Relaxed structures: Cmc21 Ge2ON2(110) on P31c Si3N4(10-10)

3 cells of Ge2ON2(110) on 2 of Si3N4(10-10), with [1-10] along [0001]; the film is strained by +2.7% and +1.1% in the plane and −1.2% along its normal. The learned potential PET-MAD placed the film on the substrate, for up to three pairs of terminations. DFT then relaxed up to 6 Å on each side of the interface, with the rest of the substrate held and the rest of the film rigid, and the same atoms of each slab alone.

The interface (48 Ge, 144 N, 24 O and 72 Si atoms), relaxed in r2SCAN+rVV10:
288
Lattice="5.6136 0 0 0 15.4883 0 0 0 51.2" pbc="T T F"
Si 5.57 0.753 6.548
Si 5.57 8.497 6.548
N 1.598 1.053 6.69
N 1.598 8.797 6.69
N 2.188 3.832 6.824
N 2.188 11.576 6.824
N 4.275 1.631 7.02
N 0.08 6.882 7.039
N 4.275 9.376 7.02
N 0.08 14.626 7.039
Si 2.639 2.337 7.172
Si 2.639 10.081 7.172
N 2.951 6.314 7.396
N 2.951 14.058 7.396
Si 1.681 7.311 7.65
Si 1.681 15.055 7.65
Si 2.659 4.718 8.139
Si 2.659 12.462 8.139
Si 4.455 6.425 8.159
Si 4.455 14.169 8.159
Si 4.406 1.581 8.838
N 4.346 4.861 8.835
Si 4.406 9.325 8.838
N 4.346 12.605 8.835
N 2.893 2.305 8.989
N 2.893 10.049 8.989
N 0.167 2.429 9.327
N 1.585 7.73 9.319
N 4.462 7.704 9.333
N 0.167 10.174 9.327
N 4.462 15.448 9.333
N 1.585 15.474 9.319
N 1.467 4.974 9.453
N 1.467 12.718 9.453
Si 5.582 4.106 9.764
Si 5.582 11.85 9.764
Si 1.6 1.611 9.851
Si 1.6 9.356 9.851
Si 1.617 6.413 10.403
Si 1.617 14.157 10.403
Si 4.442 7.4 11.006
Si 4.442 15.145 11.006
N 0.223 6.506 11.425
N 3.018 6.502 11.402
N 0.223 14.25 11.425
N 3.018 14.246 11.402
N 5.298 3.872 11.497
N 5.298 11.616 11.497
N 1.53 1.687 11.572
N 1.53 9.431 11.572
N 4.337 1.158 11.877
N 4.337 8.902 11.877
Si 5.612 2.301 12.148
Si 5.612 10.045 12.148
Si 5.612 5.221 12.532
Si 5.612 12.966 12.532
Si 2.806 1.349 12.697
Si 2.806 9.093 12.697
Si 2.806 6.173 13.081
Si 2.806 13.917 13.081
N 1.53 5.03 13.352
N 1.53 12.774 13.352
N 2.491 0 13.732
N 4.337 5.559 13.657
N 2.491 7.744 13.732
N 4.337 13.303 13.657
N 0.218 2.664 13.834
N 0.218 10.409 13.834
N 3.025 2.628 13.855
N 3.025 10.372 13.855
Si 1.64 3.558 14.268
Si 1.64 11.303 14.268
Si 4.447 2.557 14.846
Si 4.447 10.301 14.846
Si 2.806 0.222 15.418
Si 4.447 5.501 15.39
Si 2.806 7.966 15.418
Si 4.447 13.245 15.39
N 4.337 1.028 15.663
N 4.337 8.772 15.663
N 3.025 6.324 15.947
N 3.025 14.068 15.947
N 1.644 3.872 15.968
N 4.45 3.872 15.968
N 0.218 6.324 15.989
N 1.644 11.616 15.968
N 4.45 11.616 15.968
N 0.218 14.068 15.989
N 1.53 1.028 16.273
N 1.53 8.772 16.273
Si 5.612 0.222 16.517
Si 1.64 5.501 16.546
Si 5.612 7.966 16.517
Si 1.64 13.245 16.546
Si 1.64 2.557 17.089
Si 1.64 10.301 17.089
Si 4.447 3.558 17.667
Si 4.447 11.303 17.667
N 0.218 2.628 18.081
N 3.025 2.664 18.102
N 0.218 10.372 18.081
N 3.025 10.409 18.102
N 5.298 0 18.203
N 5.298 7.744 18.203
N 1.53 5.559 18.279
N 1.53 13.303 18.279
N 4.337 5.03 18.584
N 4.337 12.774 18.584
Si 5.612 6.173 18.854
Si 5.612 13.917 18.854
Si 5.612 1.349 19.238
Si 5.612 9.093 19.238
Si 2.806 5.221 19.404
Si 2.806 12.966 19.404
Si 2.806 2.301 19.788
Si 2.806 10.045 19.788
N 1.53 1.158 20.058
N 1.53 8.902 20.058
N 4.352 1.699 20.387
N 4.346 9.457 20.365
N 2.471 11.625 20.43
N 2.515 3.871 20.46
N 0.208 6.509 20.535
N 0.226 14.27 20.536
N 3.029 14.258 20.539
N 3.034 6.484 20.561
Si 1.633 7.396 20.955
Si 1.642 15.176 20.967
Si 4.444 14.235 21.531
Si 4.449 6.38 21.577
Si 4.491 1.68 22.14
Si 4.326 9.319 22.078
Si 2.79 11.86 22.103
Si 2.822 4.089 22.168
N 4.298 12.709 22.362
N 4.356 4.881 22.473
N 1.559 7.747 22.614
N 2.924 10.198 22.573
N 4.521 0.026 22.679
N 3.035 2.445 22.694
N 4.374 7.719 22.651
N 1.677 15.457 22.656
N 0.233 2.483 22.834
N 5.605 10.225 22.903
N 1.577 4.913 23.027
N 1.562 12.627 23.041
Si 1.552 9.363 23.117
Si 1.663 1.592 23.275
Si 5.55 12.041 23.314
Si 0.053 4.167 23.459
Si 1.498 6.44 23.84
Si 1.743 14.184 23.841
Si 4.368 7.275 24.373
Si 4.585 15.152 24.373
N 0.084 6.373 24.713
N 0.273 14.104 24.73
N 1.342 9.437 24.814
Si 5.291 9.967 24.799
N 2.774 6.839 24.905
N 5.016 11.638 24.931
N 3.052 14.525 24.908
N 1.626 1.391 25.009
N 0.006 3.743 25.15
N 4.125 8.839 25.185
N 4.482 1.047 25.43
Si 2.465 8.397 25.61
Si 0.214 2.115 25.702
Si 2.855 0.526 25.857
Ge 5.573 12.926 26.162
Ge 0.532 4.482 26.814
N 1.629 8.398 27.098
N 1.145 11.878 27.07
N 0.719 2.658 27.275
O 4.955 14.191 27.275
O 4.687 5.198 27.481
N 2.537 0.292 27.564
Ge 0.853 10.021 27.584
O 4.697 10.052 27.57
N 1.905 5.308 27.887
Ge 1.822 1.825 28.438
Ge 1.834 7.087 28.388
Ge 3.735 14.68 28.496
Ge 3.482 4.529 28.578
Ge 1.75 12.185 28.791
N 3.394 2.723 28.911
Ge 3.55 9.583 28.867
N 3.425 7.776 29.03
N 1.907 10.365 29.032
N 3.299 13.008 29.093
O 0.616 7.402 29.615
O 0.495 12.87 29.797
O 0.762 1.739 29.858
N 4.11 0.057 30.094
Ge 4.599 1.839 30.078
Ge 4.605 6.974 30.143
N 4.149 5.214 30.17
Ge 4.527 12.213 30.207
N 4.418 10.393 30.25
N 4.383 2.635 31.739
Ge 3.998 4.429 31.817
N 4.38 7.799 31.772
Ge 3.998 9.592 31.817
N 4.266 12.962 31.833
Ge 3.998 14.755 31.817
O 2.331 4.811 32.233
O 2.331 9.974 32.233
O 2.331 15.137 32.233
N 5.159 0.05 33.01
N 5.159 5.213 33.01
N 5.159 10.375 33.01
Ge 4.959 1.849 33.312
Ge 4.959 7.012 33.312
Ge 4.959 12.174 33.312
Ge 1.144 4.422 33.478
Ge 1.144 9.585 33.478
Ge 1.144 14.748 33.478
N 0.949 2.628 33.779
N 0.949 7.791 33.779
N 0.949 12.953 33.779
O 3.795 2.227 34.582
O 3.795 7.39 34.582
O 3.795 12.553 34.582
N 1.752 0.052 35.015
Ge 2.112 1.843 34.972
N 1.752 5.215 35.015
Ge 2.112 7.005 34.972
N 1.752 10.378 35.015
Ge 2.112 12.168 34.972
N 1.828 2.632 36.606
Ge 1.486 4.429 36.648
N 1.828 7.794 36.606
Ge 1.486 9.592 36.648
N 1.828 12.957 36.606
Ge 1.486 14.755 36.648
O 5.433 4.811 37.064
O 5.433 9.974 37.064
O 5.433 15.137 37.064
N 2.647 0.05 37.841
N 2.647 5.213 37.841
N 2.647 10.375 37.841
Ge 2.447 1.849 38.143
Ge 2.447 7.012 38.143
Ge 2.447 12.174 38.143
Ge 4.246 4.422 38.309
Ge 4.246 9.585 38.309
Ge 4.246 14.748 38.309
N 4.05 2.628 38.61
N 4.05 7.791 38.61
N 4.05 12.953 38.61
O 1.283 2.227 39.413
O 1.283 7.39 39.413
O 1.283 12.553 39.413
N 4.853 0.052 39.846
Ge 5.214 1.843 39.803
N 4.853 5.215 39.846
Ge 5.214 7.005 39.803
N 4.853 10.378 39.846
Ge 5.214 12.168 39.803
N 4.931 2.633 41.435
N 4.931 7.796 41.435
N 4.931 12.959 41.435
Ge 4.559 4.43 41.475
Ge 4.559 9.593 41.475
Ge 4.559 14.756 41.475
O 2.859 4.745 41.81
O 2.859 9.908 41.81
O 2.859 15.071 41.81
N 0.11 0.056 42.676
N 0.11 5.218 42.676
N 0.11 10.381 42.676
Ge 5.567 1.854 42.959
Ge 5.567 7.017 42.959
Ge 5.567 12.179 42.959
Ge 1.74 4.461 43.184
Ge 1.74 9.624 43.184
Ge 1.74 14.787 43.184
N 1.525 2.656 43.456
N 1.525 7.819 43.456
N 1.525 12.982 43.456
Ge 2.795 1.639 44.198
O 4.379 2.344 44.211
Ge 2.795 6.802 44.198
O 4.379 7.507 44.211
Ge 2.795 11.965 44.198
O 4.379 12.67 44.211
N 2.453 0.021 44.66
N 2.453 5.184 44.66
N 2.453 10.347 44.66

The strained slab of Cmc21 Ge2ON2(110) alone (48 Ge, 48 N and 24 O atoms), relaxed in r2SCAN+rVV10:
120
Lattice="5.6136 0 0 0 15.4883 0 0 0 30.72" pbc="T T F"
N 1.087 2.603 6.506
N 1.088 7.766 6.506
N 1.087 12.929 6.506
Ge 0.76 4.229 6.957
O 4.799 4.957 6.962
Ge 0.76 9.392 6.957
O 4.799 10.119 6.962
Ge 0.76 14.555 6.957
O 4.799 15.282 6.962
N 2.04 0.085 7.699
N 2.04 5.248 7.699
N 2.04 10.411 7.699
Ge 1.824 1.888 7.975
Ge 1.824 7.051 7.975
Ge 1.824 12.214 7.975
Ge 3.607 4.444 8.204
Ge 3.607 9.607 8.204
Ge 3.607 14.77 8.204
N 3.457 2.646 8.482
N 3.457 7.809 8.482
N 3.457 12.972 8.482
O 0.712 2.167 9.358
O 0.713 7.329 9.358
O 0.713 12.492 9.358
N 4.242 0.062 9.726
Ge 4.622 1.858 9.685
N 4.242 5.225 9.726
Ge 4.622 7.021 9.685
N 4.242 10.388 9.726
Ge 4.622 12.184 9.685
N 4.33 2.641 11.319
N 4.33 7.804 11.319
N 4.33 12.967 11.319
Ge 3.982 4.435 11.36
Ge 3.982 9.597 11.36
Ge 3.982 14.76 11.36
O 2.316 4.816 11.777
O 2.316 9.979 11.777
O 2.316 15.142 11.777
N 5.144 0.055 12.554
N 5.144 5.218 12.554
N 5.144 10.38 12.554
Ge 4.944 1.854 12.856
Ge 4.944 7.017 12.856
Ge 4.944 12.179 12.856
Ge 1.128 4.427 13.022
Ge 1.128 9.59 13.022
Ge 1.128 14.753 13.022
N 0.933 2.633 13.323
N 0.933 7.796 13.323
N 0.933 12.958 13.323
O 3.779 2.233 14.125
O 3.779 7.395 14.125
O 3.779 12.558 14.125
Ge 2.097 1.848 14.516
Ge 2.097 7.011 14.516
Ge 2.097 12.173 14.516
N 1.736 0.058 14.558
N 1.736 5.22 14.558
N 1.736 10.383 14.558
N 1.812 2.637 16.149
N 1.812 7.8 16.149
N 1.812 12.962 16.149
Ge 1.47 4.435 16.191
Ge 1.47 9.597 16.191
Ge 1.47 14.76 16.191
O 5.417 4.816 16.608
O 5.417 9.979 16.608
O 5.417 15.142 16.608
N 2.632 0.055 17.384
N 2.632 5.218 17.384
N 2.632 10.38 17.384
Ge 2.432 1.854 17.687
Ge 2.432 7.017 17.687
Ge 2.432 12.179 17.687
Ge 4.23 4.427 17.853
Ge 4.23 9.59 17.853
Ge 4.23 14.753 17.853
N 4.035 2.633 18.154
N 4.035 7.796 18.154
N 4.035 12.958 18.154
O 1.267 2.233 18.956
O 1.267 7.395 18.956
O 1.267 12.558 18.956
Ge 5.199 1.848 19.347
Ge 5.199 7.011 19.347
Ge 5.199 12.173 19.347
N 4.838 0.058 19.389
N 4.838 5.22 19.389
N 4.838 10.383 19.389
N 4.916 2.638 20.979
Ge 4.543 4.435 21.019
N 4.916 7.801 20.979
Ge 4.543 9.598 21.019
N 4.916 12.964 20.979
Ge 4.543 14.761 21.019
O 2.843 4.75 21.353
O 2.843 9.913 21.353
O 2.843 15.076 21.353
N 0.095 0.061 22.219
N 0.095 5.223 22.219
N 0.095 10.386 22.219
Ge 5.551 1.859 22.502
Ge 5.551 7.022 22.502
Ge 5.551 12.184 22.502
Ge 1.724 4.466 22.727
Ge 1.724 9.629 22.727
Ge 1.724 14.792 22.727
N 1.51 2.662 23
N 1.51 7.824 23
N 1.51 12.987 23
Ge 2.779 1.645 23.742
Ge 2.779 6.807 23.742
Ge 2.779 11.97 23.742
O 4.363 2.349 23.755
O 4.363 7.512 23.755
O 4.363 12.675 23.755
N 2.437 0.026 24.203
N 2.437 5.189 24.203
N 2.437 10.352 24.203

The interface (48 Ge, 144 N, 24 O and 72 Si atoms), relaxed in r2SCAN+rVV10:
288
Lattice="5.6136 0 0 0 15.4883 0 0 0 51.84" pbc="T T F"
N 0.843 6.242 6.678
N 0.843 13.987 6.678
N 1.518 1.291 6.861
N 1.518 9.035 6.861
N 2.784 3.973 7.258
N 2.784 11.717 7.258
Si 0.678 0.008 7.369
Si 0.678 7.752 7.369
Si 1.839 5.329 7.56
Si 1.839 13.073 7.56
Si 1.753 2.566 7.87
Si 1.753 10.31 7.87
Si 4.159 3.574 8.528
Si 4.159 11.318 8.528
N 0.137 2.799 8.765
N 0.137 10.543 8.765
N 5.445 0 8.911
N 5.445 7.744 8.911
N 3.015 2.407 9.068
N 3.015 10.151 9.068
N 1.544 5.553 9.234
N 1.544 13.297 9.234
N 4.273 5.07 9.432
N 4.273 12.814 9.432
Si 5.596 6.179 9.688
Si 5.596 13.924 9.688
Si 5.58 1.431 9.956
Si 5.58 9.175 9.956
Si 2.796 5.232 10.351
Si 2.796 12.976 10.351
Si 2.785 2.238 10.717
Si 2.785 9.982 10.717
N 1.443 1.181 10.93
N 1.443 8.926 10.93
N 4.348 1.651 11.217
N 4.348 9.395 11.217
N 2.494 3.848 11.321
N 2.494 11.592 11.321
N 0.181 6.541 11.376
N 0.181 14.285 11.376
N 2.994 6.516 11.47
N 2.994 14.26 11.47
Si 1.587 7.454 11.832
Si 1.587 15.198 11.832
Si 4.447 6.429 12.417
Si 4.447 14.173 12.417
Si 4.447 1.629 12.961
Si 2.806 4.094 12.989
Si 4.447 9.373 12.961
Si 2.806 11.838 12.989
N 4.337 4.9 13.234
N 4.337 12.644 13.234
N 1.644 0 13.539
N 4.45 0 13.539
N 3.025 2.452 13.518
N 1.644 7.744 13.539
N 4.45 7.744 13.539
N 3.025 10.196 13.518
N 0.218 2.452 13.56
N 0.218 10.196 13.56
N 1.53 4.9 13.844
N 1.53 12.644 13.844
Si 1.64 1.629 14.117
Si 5.612 4.094 14.088
Si 1.64 9.373 14.117
Si 5.612 11.838 14.088
Si 1.64 6.429 14.66
Si 1.64 14.173 14.66
Si 4.447 7.431 15.238
Si 4.447 15.175 15.238
N 0.218 6.5 15.652
N 3.025 6.536 15.673
N 0.218 14.244 15.652
N 3.025 14.281 15.673
N 1.53 1.687 15.85
N 5.298 3.872 15.774
N 1.53 9.431 15.85
N 5.298 11.616 15.774
N 4.337 1.158 16.155
N 4.337 8.902 16.155
Si 5.612 2.301 16.425
Si 5.612 10.045 16.425
Si 5.612 5.221 16.809
Si 5.612 12.966 16.809
Si 2.806 1.349 16.975
Si 2.806 9.093 16.975
Si 2.806 6.173 17.359
Si 2.806 13.917 17.359
N 1.53 5.03 17.629
N 1.53 12.774 17.629
N 4.337 5.559 17.934
N 4.337 13.303 17.934
N 2.491 0 18.01
N 2.491 7.744 18.01
N 3.025 2.628 18.133
N 0.218 2.664 18.112
N 0.218 10.409 18.112
N 3.025 10.372 18.133
Si 1.64 3.558 18.546
Si 1.64 11.303 18.546
Si 4.447 2.557 19.124
Si 4.447 10.301 19.124
Si 2.806 0.222 19.696
Si 4.447 5.501 19.667
Si 2.806 7.966 19.696
Si 4.447 13.245 19.667
N 4.337 1.028 19.94
N 4.337 8.772 19.94
N 1.644 3.872 20.245
N 4.45 3.872 20.245
N 3.025 6.324 20.224
N 1.644 11.616 20.245
N 4.45 11.616 20.245
N 3.025 14.068 20.224
N 0.218 6.324 20.266
N 0.218 14.068 20.266
N 1.53 1.028 20.551
N 1.53 8.772 20.551
Si 5.612 0.222 20.795
Si 1.64 5.501 20.824
Si 5.612 7.966 20.795
Si 1.64 13.245 20.824
Si 1.651 2.555 21.377
Si 1.652 10.298 21.371
Si 4.46 3.528 21.949
Si 4.462 11.312 21.947
N 0.246 2.629 22.381
N 3.027 2.65 22.413
N 0.239 10.39 22.383
N 3.06 10.366 22.37
N 5.31 0.046 22.485
N 1.476 5.542 22.526
N 5.288 7.776 22.488
N 1.512 13.279 22.556
N 4.31 5.015 22.822
N 4.324 12.789 22.85
Si 5.565 6.174 23.091
Si 5.602 13.95 23.109
Si 0.007 9.115 23.547
Si 0.048 1.369 23.582
Si 2.765 5.199 23.615
Si 2.795 12.967 23.683
Si 2.802 2.361 24.131
Si 2.847 10.015 24.054
N 1.545 8.914 24.359
N 1.554 1.188 24.495
N 3.031 6.579 24.588
N 4.419 1.902 24.695
N 2.389 3.929 24.718
N 4.39 9.506 24.744
N 2.524 11.558 24.709
N 0.182 14.408 24.743
N 0.174 6.556 24.78
N 2.975 14.252 24.817
Si 1.648 7.385 25.135
Si 1.591 15.114 25.37
Si 4.345 6.369 25.709
Si 4.425 14.344 25.775
Si 3.15 11.858 26.287
N 4.622 12.695 26.258
Si 4.346 1.691 26.418
Si 2.746 4.155 26.422
Si 4.525 9.44 26.512
N 4.147 5.033 26.641
N 4.141 7.772 26.781
N 4.192 0.119 26.865
N 2.899 2.505 26.903
Ge 0.422 11.79 27.03
O 1.94 12.683 26.972
N 0.499 9.897 27.106
N 1.304 15.173 27.115
N 3.5 10.56 27.345
N 1.487 4.86 27.433
Ge 1.624 6.677 27.423
Ge 1.702 1.343 27.675
N 5.587 2.211 27.94
O 3.462 7.398 28.009
Ge 0.553 3.927 28.709
N 0.136 12.347 28.724
Ge 0.672 14.141 28.713
N 0.606 7.312 28.805
Ge 0.693 9.17 28.858
Ge 4.265 11.368 29.138
Ge 4.321 1.126 29.161
O 2.531 1.153 29.182
Ge 4.628 6.491 29.216
N 4.713 4.719 29.504
N 4.882 14.956 29.611
O 2.104 9.606 29.785
N 4.861 9.767 29.753
O 1.942 14.189 29.885
O 1.774 3.811 30.017
Ge 3.546 14.059 30.543
Ge 3.474 3.774 30.559
Ge 3.515 8.944 30.629
N 3.669 12.235 30.637
N 4.252 2.145 30.706
N 3.74 7.145 30.657
N 3.569 4.583 32.21
N 3.593 14.884 32.198
Ge 4.013 1.179 32.283
Ge 4.013 6.342 32.283
N 3.606 9.725 32.26
Ge 4.013 11.505 32.283
O 0.066 1.561 32.699
O 0.066 6.724 32.699
O 0.066 11.887 32.699
N 2.852 1.962 33.476
N 2.852 7.125 33.476
N 2.852 12.288 33.476
Ge 3.052 3.761 33.778
Ge 3.052 8.924 33.778
Ge 3.052 14.087 33.778
Ge 1.253 1.172 33.944
Ge 1.253 6.335 33.944
Ge 1.253 11.498 33.944
N 1.449 4.54 34.245
N 1.449 9.703 34.245
N 1.449 14.866 34.245
O 4.216 4.14 35.048
O 4.216 9.303 35.048
O 4.216 14.466 35.048
Ge 0.285 3.755 35.438
Ge 0.285 8.918 35.438
Ge 0.285 14.081 35.438
N 0.646 1.965 35.48
N 0.646 7.128 35.48
N 0.646 12.291 35.48
Ge 0.912 1.179 37.114
N 0.57 4.544 37.072
Ge 0.912 6.342 37.114
N 0.57 9.707 37.072
Ge 0.912 11.505 37.114
N 0.57 14.87 37.072
O 2.578 1.561 37.53
O 2.578 6.724 37.53
O 2.578 11.887 37.53
N 5.364 1.962 38.307
N 5.364 7.125 38.307
N 5.364 12.288 38.307
Ge 5.564 3.761 38.609
Ge 5.564 8.924 38.609
Ge 5.564 14.087 38.609
Ge 3.765 1.172 38.775
Ge 3.765 6.335 38.775
Ge 3.765 11.498 38.775
N 3.961 4.54 39.076
N 3.961 9.703 39.076
N 3.961 14.866 39.076
O 1.115 4.14 39.879
O 1.115 9.303 39.879
O 1.115 14.466 39.879
N 3.158 1.965 40.311
Ge 2.797 3.755 40.269
N 3.158 7.128 40.311
Ge 2.797 8.918 40.269
N 3.158 12.291 40.311
Ge 2.797 14.081 40.269
Ge 3.453 1.18 41.941
N 3.08 4.546 41.901
Ge 3.453 6.343 41.941
N 3.08 9.709 41.901
Ge 3.453 11.506 41.941
N 3.08 14.871 41.901
O 5.152 1.495 42.276
O 5.152 6.658 42.276
O 5.152 11.821 42.276
N 2.287 1.968 43.142
N 2.287 7.131 43.142
N 2.287 12.294 43.142
Ge 2.444 3.766 43.425
Ge 2.444 8.929 43.425
Ge 2.444 14.092 43.425
Ge 0.658 1.211 43.649
Ge 0.658 6.374 43.649
Ge 0.658 11.537 43.649
N 0.872 4.569 43.922
N 0.872 9.732 43.922
N 0.872 14.895 43.922
Ge 5.216 3.552 44.664
O 3.632 4.257 44.677
Ge 5.216 8.715 44.664
O 3.632 9.419 44.677
Ge 5.216 13.878 44.664
O 3.632 14.582 44.677
N 5.558 1.934 45.126
N 5.558 7.097 45.126
N 5.558 12.26 45.126
